Relaxed surfaces of Ag2CaSnS4 (I-42m)

Miller indices refer to the conventional cell with roughly a = 6.1 Å, c = 11.2 Å. A slab's termination, or an adsorbate's site, needn't be the most stable one. Unless it was free, the lattice is the bulk crystal's, which may come from another functional.

A (001) slab (6 Ag, 3 Ca, 12 S and 3 Sn atoms), relaxed in r2SCAN+rVV10:
24
Lattice="6.1862 0 0 0 6.1862 0 0 0 30.7639" pbc="T T F"
Ag 0 3.093 8.618
S 1.783 1.56 8.745
S 4.403 4.627 8.745
Sn 3.093 3.093 10.072
Ca 0 0 10.258
S 4.471 1.729 11.507
S 1.715 4.457 11.507
Ag 3.093 0 12.74
Ag 0 3.093 12.761
S 1.403 1.397 14.025
S 4.783 4.79 14.025
Sn 0 0 15.382
Ca 3.093 3.093 15.382
S 4.783 1.397 16.739
S 1.403 4.79 16.739
Ag 3.093 0 18.024
Ag 0 3.093 18.002
S 1.715 1.729 19.257
S 4.471 4.457 19.257
Ca 0 0 20.506
Sn 3.093 3.093 20.692
S 4.403 1.56 22.019
S 1.783 4.627 22.019
Ag 0 3.093 22.146

A (001) slab (8 Ag, 4 Ca, 16 S and 4 Sn atoms), relaxed in r2SCAN+rVV10 with the first 10 atoms held:
32
Lattice="6.1862 0 0 0 6.1862 0 0 0 36.0118" pbc="T T F"
Sn 0 0 15.382
Ca 3.093 3.093 15.382
S 4.783 1.403 16.735
S 1.403 4.783 16.735
Ag 3.093 0 18.006
Ag 0 3.093 18.006
S 1.69 1.69 19.277
S 4.496 4.496 19.277
Ca 0 0 20.63
Sn 3.093 3.093 20.63
Ag 0 3.093 8.618
S 1.783 1.56 8.745
S 4.403 4.627 8.745
Sn 3.093 3.093 10.072
Ca 0 0 10.258
S 4.471 1.729 11.507
S 1.715 4.457 11.507
Ag 3.093 0 12.74
Ag 0 3.093 12.761
S 1.403 1.397 14.025
S 4.783 4.79 14.025
S 4.496 1.697 21.987
S 1.69 4.49 21.987
Ag 3.093 0 23.25
Ag 0 3.093 23.272
S 1.378 1.364 24.504
S 4.808 4.822 24.504
Ca 3.093 3.093 25.754
Sn 0 0 25.94
S 4.876 1.534 27.267
S 1.31 4.653 27.267
Ag 3.093 0 27.394

A (001) slab (6 Ag, 3 Ca, 12 S and 3 Sn atoms), relaxed in r2SCAN+rVV10 with the first 8 atoms held:
24
Lattice="6.1862 0 0 0 6.1862 0 0 0 29.4933" pbc="T T F"
Ag 3.093 0 12.758
Ag 0 3.093 12.758
S 1.69 1.69 14.029
S 4.496 4.496 14.029
Ca 0 0 15.382
Sn 3.093 3.093 15.382
S 4.496 1.69 16.735
S 1.69 4.496 16.735
Ag 3.093 0 8.537
Ag 0 3.093 8.537
S 1.838 1.838 9.158
S 4.348 4.348 9.158
Sn 0 0 9.945
Ca 3.093 3.093 11.368
S 4.953 1.233 11.651
S 1.233 4.953 11.651
Ag 3.093 0 18.084
Ag 0 3.093 18.084
S 1.376 1.376 19.188
S 4.811 4.811 19.188
Ca 3.093 3.093 20.579
Sn 0 0 20.703
S 4.772 1.415 21.924
S 1.415 4.772 21.924
